Relaxed structures from a DFT study of SiCl3 adsorbed on Si-terminated NiSi2(111)

They can include metastable forms and reference structures, such as a clean host or a free molecule. Learned potentials proposed many of the starting structures, and made any amorphous part.

A slab (Cl3Ni36Si73), relaxed in rev-vdW-DF2 with the first 54 atoms held:
112
Lattice="11.5344 0 0 -5.7672 9.9891 0 0 0 27.5" pbc="T T F"
Si 0 2.22 6
Si 3.845 2.22 6
Si 7.69 2.22 6
Si -1.922 5.55 6
Si 1.922 5.55 6
Si 5.767 5.55 6
Si -3.845 8.879 6
Si 0 8.879 6
Si 3.845 8.879 6
Ni 1.922 1.11 6.785
Ni 5.767 1.11 6.785
Ni 9.612 1.11 6.785
Ni 0 4.44 6.785
Ni 3.845 4.44 6.785
Ni 7.69 4.44 6.785
Ni -1.922 7.769 6.785
Ni 1.922 7.769 6.785
Ni 5.767 7.769 6.785
Si 0 0 7.57
Si 3.845 0 7.57
Si 7.69 0 7.57
Si -1.922 3.33 7.57
Si 1.922 3.33 7.57
Si 5.767 3.33 7.57
Si -3.845 6.659 7.57
Si 0 6.659 7.57
Si 3.845 6.659 7.57
Si 1.922 1.11 9.139
Si 5.767 1.11 9.139
Si 9.612 1.11 9.139
Si 0 4.44 9.139
Si 3.845 4.44 9.139
Si 7.69 4.44 9.139
Si -1.922 7.769 9.139
Si 1.922 7.769 9.139
Si 5.767 7.769 9.139
Ni 0 0 9.924
Ni 3.845 0 9.924
Ni 7.69 0 9.924
Ni -1.922 3.33 9.924
Ni 1.922 3.33 9.924
Ni 5.767 3.33 9.924
Ni -3.845 6.659 9.924
Ni 0 6.659 9.924
Ni 3.845 6.659 9.924
Si 0 2.22 10.709
Si 3.845 2.22 10.709
Si 7.69 2.22 10.709
Si -1.922 5.55 10.709
Si 1.922 5.55 10.709
Si 5.767 5.55 10.709
Si -3.845 8.879 10.709
Si 0 8.879 10.709
Si 3.845 8.879 10.709
Si -1.884 3.307 12.278
Si 1.96 3.307 12.274
Si 5.807 3.306 12.274
Si -3.805 6.637 12.274
Si 0.037 6.636 12.274
Si 3.884 6.636 12.263
Si -5.729 9.968 12.274
Si -1.884 9.966 12.275
Si 1.961 9.968 12.274
Ni 0.042 2.195 13.068
Ni 3.886 2.2 13.06
Ni 7.732 2.195 13.069
Ni -1.88 5.524 13.069
Ni 1.971 5.529 13.056
Ni 5.804 5.528 13.056
Ni 3.886 8.847 13.056
Ni -3.807 8.853 13.06
Ni 0.045 8.853 13.06
Si 9.657 1.076 13.836
Si 0.051 4.417 13.836
Si 7.729 4.417 13.837
Si 1.971 1.081 13.852
Si 5.807 1.081 13.854
Si 3.889 4.415 13.855
Si -1.878 7.748 13.854
Si 1.967 7.743 13.856
Si 5.811 7.742 13.856
Si 3.912 2.186 15.444
Si 1.99 5.511 15.434
Si 5.833 5.511 15.435
Si -3.782 8.837 15.444
Si 0.07 8.838 15.445
Si 3.911 8.839 15.434
Si 0.077 2.175 15.46
Si 7.746 2.174 15.463
Si -1.855 5.523 15.463
Ni 9.68 1.057 16.124
Ni 0.079 4.406 16.124
Ni 7.748 4.405 16.126
Ni 1.999 1.065 16.159
Ni 5.826 1.065 16.163
Ni 3.913 4.402 16.165
Ni -1.855 7.739 16.163
Ni 1.992 7.729 16.165
Ni 5.833 7.728 16.165
Si -1.853 3.289 16.864
Si 1.98 3.296 16.895
Si 5.842 3.297 16.899
Si -3.779 6.61 16.899
Si 0.066 6.61 16.898
Si 3.911 6.62 16.868
Si -5.71 9.954 16.895
Si -1.857 9.95 16.881
Si 1.998 9.956 16.898
Si -1.849 3.286 19.207
Cl -0.179 2.322 19.951
Cl 8.019 2.322 19.956
Cl -1.847 5.211 19.957

A slab (Cl3Ni36Si73), relaxed in rev-vdW-DF2 with the first 54 atoms held:
112
Lattice="11.5344 0 0 -5.7672 9.9891 0 0 0 27.5" pbc="T T F"
Si 0 2.22 6
Si 3.845 2.22 6
Si 7.69 2.22 6
Si -1.922 5.55 6
Si 1.922 5.55 6
Si 5.767 5.55 6
Si -3.845 8.879 6
Si 0 8.879 6
Si 3.845 8.879 6
Ni 1.922 1.11 6.785
Ni 5.767 1.11 6.785
Ni 9.612 1.11 6.785
Ni 0 4.44 6.785
Ni 3.845 4.44 6.785
Ni 7.69 4.44 6.785
Ni -1.922 7.769 6.785
Ni 1.922 7.769 6.785
Ni 5.767 7.769 6.785
Si 0 0 7.57
Si 3.845 0 7.57
Si 7.69 0 7.57
Si -1.922 3.33 7.57
Si 1.922 3.33 7.57
Si 5.767 3.33 7.57
Si -3.845 6.659 7.57
Si 0 6.659 7.57
Si 3.845 6.659 7.57
Si 1.922 1.11 9.139
Si 5.767 1.11 9.139
Si 9.612 1.11 9.139
Si 0 4.44 9.139
Si 3.845 4.44 9.139
Si 7.69 4.44 9.139
Si -1.922 7.769 9.139
Si 1.922 7.769 9.139
Si 5.767 7.769 9.139
Ni 0 0 9.924
Ni 3.845 0 9.924
Ni 7.69 0 9.924
Ni -1.922 3.33 9.924
Ni 1.922 3.33 9.924
Ni 5.767 3.33 9.924
Ni -3.845 6.659 9.924
Ni 0 6.659 9.924
Ni 3.845 6.659 9.924
Si 0 2.22 10.709
Si 3.845 2.22 10.709
Si 7.69 2.22 10.709
Si -1.922 5.55 10.709
Si 1.922 5.55 10.709
Si 5.767 5.55 10.709
Si -3.845 8.879 10.709
Si 0 8.879 10.709
Si 3.845 8.879 10.709
Si -1.887 3.31 12.274
Si 1.955 3.309 12.274
Si 5.801 3.31 12.263
Si -3.811 6.641 12.274
Si 0.034 6.64 12.275
Si 3.879 6.641 12.274
Si -5.733 9.969 12.278
Si -1.89 9.969 12.274
Si 1.957 9.968 12.274
Ni 0.037 2.198 13.069
Ni 3.887 2.203 13.057
Ni 7.72 2.202 13.056
Ni -1.89 5.527 13.061
Ni 1.962 5.527 13.06
Ni 5.803 5.521 13.057
Ni -3.808 8.858 13.068
Ni 0.036 8.862 13.061
Ni 3.882 8.858 13.069
Si 1.968 1.091 13.837
Si 9.645 1.091 13.836
Si 5.806 7.74 13.837
Si 5.806 1.089 13.856
Si 0.039 4.422 13.854
Si 3.884 4.417 13.856
Si 7.727 4.417 13.856
Si -1.879 7.744 13.853
Si 1.957 7.744 13.854
Si 3.902 2.188 15.435
Si 7.744 2.188 15.435
Si -1.87 5.514 15.445
Si 1.982 5.515 15.445
Si 5.823 5.516 15.435
Si 0.057 8.851 15.445
Si 0.057 2.2 15.463
Si -3.777 8.84 15.461
Si 3.891 8.84 15.463
Ni 1.99 1.083 16.125
Ni 9.657 1.084 16.125
Ni 5.824 7.724 16.125
Ni 5.824 1.08 16.166
Ni 0.057 4.417 16.163
Ni 3.903 4.406 16.165
Ni 7.744 4.406 16.166
Ni -1.857 7.731 16.161
Ni 1.971 7.732 16.163
Si -1.868 3.287 16.899
Si 1.978 3.287 16.898
Si 5.823 3.298 16.869
Si -3.798 6.632 16.896
Si 0.056 6.627 16.881
Si 3.91 6.633 16.898
Si -5.71 9.956 16.864
Si -1.875 9.962 16.897
Si 1.987 9.963 16.898
Si -5.717 9.961 19.207
Cl 0.064 1.899 19.953
Cl -4.057 8.985 19.957
Cl 4.141 9.01 19.954
